Relaxed structures from a DFT study of Ag at the coincidence interface of Cu(111) with N-terminated wurtzite AlN(000-1)

They can include metastable forms and reference structures, such as a clean host or a free molecule. Learned potentials proposed many of the starting structures, and made any amorphous part.

A slab (AgAl36Cu88N36, net moment 4.8 μB), relaxed in r2SCAN with the first 31 atoms held:
161
Lattice="8.849 2.1896 0 -6.3207 6.5687 0 0 0 35.87" pbc="T T F"
N 1.267 1.196 14.029
N 4.219 1.945 14.029
N 7.164 2.667 14.021
N -0.851 3.387 14.015
N 2.095 4.127 14.029
N 5.051 4.865 14.015
N -2.94 5.584 14.015
N -0.003 6.316 14.021
N 2.949 7.043 14.021
Al 0.829 2.896 14.648
Al 3.787 3.656 14.648
Al -3.355 7.284 14.648
Al -4.211 4.38 14.658
Al 6.729 4.367 14.658
Al -1.257 5.089 14.658
Al 1.676 5.836 14.672
Al -0.412 8.021 14.672
Al 2.525 8.737 14.672
Cu -0.004 0.984 17.049
Cu 6.314 3.134 16.995
Cu -1.249 3.168 16.955
Cu -2.552 5.348 16.955
Cu 0.017 5.346 16.995
Cu 2.546 5.334 17.049
Cu 5.061 5.319 16.955
Cu -5.071 5.355 16.995
Cu -1.282 7.519 17.049
Cu 1.263 7.531 16.978
Cu 2.513 0.97 17.111
Cu 3.792 3.136 17.111
Cu 1.276 3.161 17.111
Ag -1.775 6.725 4.842
N 0.85 2.918 6.536
N -1.278 5.146 6.545
N -3.326 7.275 6.545
N -0.439 8.005 6.499
N -4.209 4.377 6.577
N -2.102 2.188 6.711
N -6.314 6.567 6.71
N 3.801 3.638 6.757
N 1.683 5.84 6.756
Al 1.326 1.254 6.985
Al -0.795 3.457 6.984
Al 4.241 1.891 7.11
Al 7.109 2.616 7.053
Al 2.062 4.085 7.095
Al 5.046 4.928 7.105
Al -2.969 5.569 7.091
Al -0.047 6.346 7.107
Al 3.019 7.036 7.104
N 1.269 1.199 8.981
N 4.215 1.94 9.041
N 7.162 2.666 8.998
N -0.852 3.401 8.98
N 2.11 4.131 9.032
N 5.054 4.849 9.038
N -2.952 5.585 9.041
N 0.002 6.319 9.038
N 2.941 7.047 9.036
Al 0.003 0.001 9.58
Al -2.099 2.184 9.577
Al 0.831 2.899 9.551
Al 3.791 3.636 9.611
Al -1.269 5.095 9.582
Al 1.681 5.831 9.609
Al 4.637 6.564 9.592
Al -3.376 7.285 9.586
Al -0.42 8.021 9.602
N 0.839 2.905 11.499
N 3.788 3.641 11.53
N 6.741 4.367 11.506
N -1.261 5.095 11.513
N 1.685 5.829 11.526
N 4.632 6.56 11.517
N -3.373 7.292 11.521
N -0.42 8.02 11.522
N 2.526 8.752 11.509
Al 1.262 1.206 12.096
Al 4.214 1.937 12.101
Al 7.164 2.668 12.098
Al -0.844 3.392 12.086
Al 2.098 4.123 12.098
Al 5.056 4.86 12.091
Al -2.947 5.585 12.085
Al -0.002 6.313 12.097
Al 2.949 7.049 12.096
Cu -0.009 2.426 19.12
Cu 5.068 2.409 19.133
Cu 7.581 2.412 19.108
Cu -3.803 4.605 19.062
Cu -1.267 4.618 19.062
Cu 1.264 4.627 19.132
Cu 3.799 4.612 19.12
Cu 6.326 4.604 19.062
Cu -5.075 6.793 19.132
Cu -2.533 6.79 19.12
Cu 0.005 6.802 19.109
Cu 2.52 6.804 19.109
Cu 2.526 2.42 19.165
Cu -2.535 3.874 21.124
Cu -1.278 1.681 21.159
Cu 1.25 1.683 21.187
Cu 3.792 1.68 21.189
Cu 6.319 1.68 21.182
Cu -0.012 3.879 21.163
Cu 2.523 3.882 21.189
Cu 5.056 3.876 21.164
Cu -3.8 6.058 21.163
Cu -1.264 6.059 21.159
Cu 1.259 6.071 21.183
Cu 3.787 6.072 21.16
Cu 2.516 8.252 21.182
Cu -0.018 0.952 23.241
Cu 2.514 0.951 23.239
Cu -1.278 3.143 23.209
Cu 3.789 3.141 23.238
Cu 6.312 3.138 23.24
Cu 1.254 3.15 23.238
Cu -5.071 5.336 23.241
Cu -2.535 5.33 23.211
Cu -0.005 5.337 23.241
Cu 2.522 5.343 23.242
Cu 5.049 5.338 23.21
Cu -1.267 7.516 23.242
Cu 1.255 7.523 23.257
Cu -0.013 2.412 25.276
Cu 2.516 2.409 25.296
Cu 5.053 2.401 25.311
Cu 7.575 2.397 25.326
Cu -3.801 4.602 25.273
Cu -1.275 4.594 25.272
Cu 1.254 4.612 25.312
Cu 3.784 4.6 25.276
Cu 6.304 4.6 25.27
Cu -5.08 6.784 25.313
Cu -2.542 6.784 25.279
Cu -0.004 6.796 25.329
Cu 2.504 6.793 25.328
Cu -1.299 1.677 27.308
Cu 1.234 1.681 27.337
Cu 3.786 1.656 27.338
Cu -2.539 3.863 27.327
Cu -0.015 3.853 27.345
Cu 2.532 3.88 27.337
Cu 5.037 3.875 27.345
Cu -1.267 6.032 27.314
Cu 3.793 6.074 27.31
Cu -3.792 6.055 27.353
Cu 6.302 1.708 27.453
Cu 1.227 6.034 27.458
Cu 2.547 8.235 27.456
Cu 2.438 0.939 29.335
Cu -0.145 1.123 29.326
Cu 3.834 3.079 29.334
Cu 1.278 3.217 29.334
Cu -3.826 4.574 29.307
Cu -1.267 4.61 29.307
Cu 6.329 4.566 29.307
Cu 2.729 5.36 29.327
Cu -1.356 7.316 29.327
Cu 1.25 7.521 29.38
